Relaxed structures: P-6m2 WC(10-10) on Fd-3m ZnGa2O4(110)

6 cells of WC(10-10) on 1 of ZnGa2O4(110), with [1-210] along [1-10]; the film is strained by +1.3% and −2.1% in the plane and +0.3% along its normal. The learned potential PET-MAD placed the film on the substrate, for up to three pairs of terminations. DFT then relaxed up to 6 Å on each side of the interface, with the rest of the substrate held and the rest of the film rigid, and the same atoms of each slab alone.

The interface (30 C, 28 Ga, 56 O, 30 W and 14 Zn atoms), relaxed in r2SCAN+rVV10:
158
Lattice="5.8848 0 0 0 8.3223 0 0 0 46.08" pbc="T T F"
O 2.953 4.869 6.56
O 2.944 1.288 6.941
Ga 2.947 3.179 6.984
Zn 2.944 6.181 7.954
Ga 1.605 0.915 8.343
Ga 4.281 0.913 8.345
O 1.551 2.928 8.31
O 4.336 2.924 8.315
O 1.428 7.407 8.264
O 4.459 7.407 8.265
Zn 0 3.943 8.567
O 0.002 0.962 9.449
Ga 0.002 7.223 9.522
O 2.943 1.165 9.714
Ga 2.942 3.124 9.796
O 2.942 5.07 9.825
O 0.001 5.299 9.838
Zn 0 2.032 11.16
O 1.576 3.222 11.196
O 4.307 3.221 11.197
Ga 1.485 5.237 11.178
Ga 4.399 5.237 11.177
O 1.31 7.183 11.162
O 4.574 7.184 11.163
Zn 2.942 8.228 11.236
O 2.942 5.106 12.507
O 0 5.296 12.507
Ga 2.942 3.121 12.641
Ga 0 7.282 12.641
O 0 0.945 12.775
O 2.942 1.135 12.775
Ga 1.471 1.04 14.112
Ga 4.414 1.04 14.112
O 1.605 3.026 14.112
O 4.279 3.026 14.112
Zn 0 4.161 14.112
Zn 2.942 6.242 14.112
O 1.337 7.377 14.112
O 4.548 7.377 14.112
O 0 0.945 15.449
O 2.942 1.135 15.449
Ga 2.942 3.121 15.583
Ga 0 7.282 15.583
O 2.942 5.106 15.718
O 0 5.296 15.718
Zn 2.942 0 17.055
Zn 0 2.081 17.055
O 1.605 3.216 17.055
O 4.279 3.216 17.055
Ga 1.471 5.202 17.055
Ga 4.414 5.202 17.055
O 1.337 7.187 17.055
O 4.548 7.187 17.055
O 2.942 5.106 18.391
O 0 5.296 18.391
Ga 2.942 3.121 18.526
Ga 0 7.282 18.526
O 0 0.945 18.66
O 2.942 1.135 18.66
Ga 1.471 1.04 19.997
Ga 4.414 1.04 19.997
O 1.605 3.026 19.997
O 4.279 3.026 19.997
Zn 0 4.161 19.997
Zn 2.942 6.242 19.997
O 1.337 7.377 19.997
O 4.548 7.377 19.997
O 0 0.945 21.334
O 2.942 1.135 21.334
Ga 2.942 3.121 21.468
Ga 0 7.282 21.468
O 2.942 5.106 21.602
O 0 5.296 21.602
Zn 5.88 2.092 22.91
O 1.584 3.225 22.884
O 4.281 3.216 22.903
O 1.318 7.168 22.942
Zn 2.945 8.238 22.877
Ga 1.464 5.213 22.952
Ga 4.419 5.216 22.956
O 4.577 7.175 22.951
Ga 2.908 3.111 24.276
O 2.942 5.084 24.283
O 5.883 5.256 24.341
O 2.912 1.16 24.437
Ga 0.039 7.195 24.534
O 0.053 1.009 24.56
Ga 1.52 0.977 25.741
Ga 4.383 0.992 25.688
O 4.312 2.862 25.749
O 1.567 3.087 25.802
O 1.441 7.432 25.8
O 4.553 7.53 25.795
Zn 3.03 6.378 25.938
Zn 5.752 4.231 26.123
Ga 3.008 3.575 26.917
O 4.093 5.117 27.008
O 2.839 1.097 27.185
C 2.759 0.941 28.572
C 5.681 0.941 28.638
C 5.727 3.689 28.66
C 2.724 3.625 28.784
C 2.722 6.511 28.79
C 5.71 6.488 28.806
W 4.22 5.103 29.318
W 1.241 2.302 29.431
W 4.258 2.315 29.426
W 1.259 5.087 29.402
W 1.259 7.843 29.381
W 4.239 7.853 29.386
C 1.278 0.921 31.072
C 4.221 0.918 31.076
C 1.278 3.699 31.097
C 4.228 3.71 31.071
C 1.279 6.469 31.096
C 4.22 6.467 31.073
W 2.753 2.311 31.923
W 5.692 2.309 31.921
W 2.757 5.085 31.919
W 5.693 5.085 31.919
W 2.752 7.859 31.919
W 5.691 7.859 31.92
C 2.751 0.923 33.6
C 5.694 0.923 33.6
C 2.751 3.697 33.6
C 5.694 3.697 33.6
C 2.751 6.471 33.6
C 5.694 6.471 33.6
W 1.277 2.312 34.438
W 4.22 2.312 34.438
W 1.277 5.086 34.438
W 4.22 5.086 34.438
W 1.277 7.86 34.438
W 4.22 7.86 34.438
C 1.276 0.924 36.122
C 4.218 0.924 36.122
C 1.276 3.698 36.122
C 4.218 3.698 36.122
C 1.276 6.472 36.122
C 4.218 6.472 36.122
W 2.747 2.313 36.974
W 5.689 2.313 36.974
W 2.747 5.087 36.974
W 5.689 5.087 36.974
W 2.747 7.861 36.974
W 5.689 7.861 36.974
C 2.74 0.923 38.684
C 5.683 0.923 38.684
C 2.74 3.697 38.684
C 5.683 3.697 38.684
C 2.74 6.471 38.684
C 5.683 6.471 38.684
W 1.269 2.312 39.414
W 4.211 2.312 39.414
W 1.269 5.086 39.414
W 4.211 5.086 39.414
W 1.269 7.86 39.414
W 4.211 7.86 39.414

The strained slab of P-6m2 WC(10-10) alone (30 C and 30 W atoms), relaxed in r2SCAN+rVV10:
60
Lattice="5.8848 0 0 0 8.3223 0 0 0 24" pbc="T T F"
C 2.724 0.911 6.649
C 5.667 0.911 6.649
C 2.725 3.685 6.649
C 5.667 3.685 6.649
C 2.724 6.459 6.649
C 5.667 6.459 6.649
W 1.253 2.299 7.272
W 4.195 2.299 7.272
W 1.253 5.073 7.272
W 4.195 5.073 7.272
W 1.253 7.847 7.272
W 4.195 7.847 7.272
C 1.253 0.911 8.989
C 4.196 0.911 8.989
C 1.253 3.685 8.989
C 4.196 3.685 8.989
C 1.253 6.459 8.989
C 4.196 6.459 8.989
W 2.725 2.298 9.819
W 5.667 2.298 9.819
W 2.725 5.072 9.819
W 5.667 5.072 9.819
W 2.725 7.847 9.819
W 5.667 7.847 9.819
C 2.726 0.911 11.499
C 5.668 0.911 11.499
C 2.726 3.685 11.499
C 5.668 3.685 11.499
C 2.726 6.459 11.499
C 5.668 6.459 11.499
W 1.252 2.3 12.338
W 4.194 2.3 12.338
W 1.252 5.074 12.338
W 4.194 5.074 12.338
W 1.252 7.848 12.338
W 4.194 7.848 12.338
C 1.25 0.911 14.022
C 4.192 0.911 14.022
C 1.25 3.686 14.022
C 4.192 3.686 14.022
C 1.25 6.46 14.022
C 4.192 6.46 14.022
W 2.721 2.301 14.874
W 5.663 2.301 14.874
W 2.721 5.075 14.874
W 5.663 5.075 14.874
W 2.721 7.849 14.874
W 5.663 7.849 14.874
C 2.715 0.911 16.584
C 5.657 0.911 16.584
C 2.715 3.685 16.584
C 5.657 3.685 16.584
C 2.715 6.459 16.584
C 5.657 6.459 16.584
W 1.243 2.299 17.314
W 4.186 2.299 17.314
W 1.243 5.073 17.314
W 4.186 5.073 17.314
W 1.243 7.848 17.314
W 4.186 7.848 17.314
